Relaxed structures from a DFT study of a free-standing 1.02 nm diameter [110] nanowire of NiSi2 (Fm-3m); 24 atoms per repeat

They can include metastable forms, forms that only their symmetry keeps from distorting, and reference structures, such as a clean host or a free molecule. Many lattices were held, and may come from another functional.

A wire (8 Ni and 16 Si atoms), relaxed in PBEsol:
24
Lattice="3.8064 0 0 0 21.3 0 0 -10.65 18.4463" pbc="T F F"
Si 1.903 6.227 5.31
Si 0 2.893 5.459
Ni 1.903 4.076 6.033
Ni 0 7.331 6.023
Si 0 5.178 6.741
Si 1.903 1.839 6.758
Si 1.903 8.345 6.802
Si 0 0.965 8.185
Si 1.903 4.041 8.316
Si 0 7.371 8.292
Ni 1.903 1.9 9.11
Ni 0 5.156 9.104
Ni 1.903 8.418 9.077
Si 0 9.444 9.84
Si 0 2.935 9.913
Si 1.903 6.272 9.893
Si 1.903 1.936 11.379
Si 1.903 8.446 11.429
Si 0 5.13 11.463
Ni 0 9.366 12.078
Ni 0 2.978 12.182
Ni 1.903 6.22 12.189
Si 1.903 4.049 12.878
Si 0 7.282 12.9

A wire (8 Ni and 16 Si atoms), relaxed in r2SCAN:
24
Lattice="3.8064 0 0 0 21.3 0 0 -10.65 18.4463" pbc="T F F"
Si 1.903 6.234 5.317
Si 0 2.899 5.447
Ni 1.903 4.079 6.047
Ni 0 7.332 6.029
Si 0 5.179 6.733
Si 1.903 1.861 6.772
Si 1.903 8.334 6.803
Si 0 0.956 8.194
Si 1.903 4.05 8.321
Si 0 7.379 8.294
Ni 1.903 1.915 9.104
Ni 0 5.155 9.103
Ni 1.903 8.402 9.082
Si 0 9.444 9.838
Si 0 2.928 9.913
Si 1.903 6.263 9.887
Si 1.903 1.944 11.38
Si 1.903 8.435 11.423
Si 0 5.132 11.47
Ni 0 9.362 12.079
Ni 0 2.98 12.177
Ni 1.903 6.215 12.174
Si 1.903 4.044 12.866
Si 0 7.277 12.901
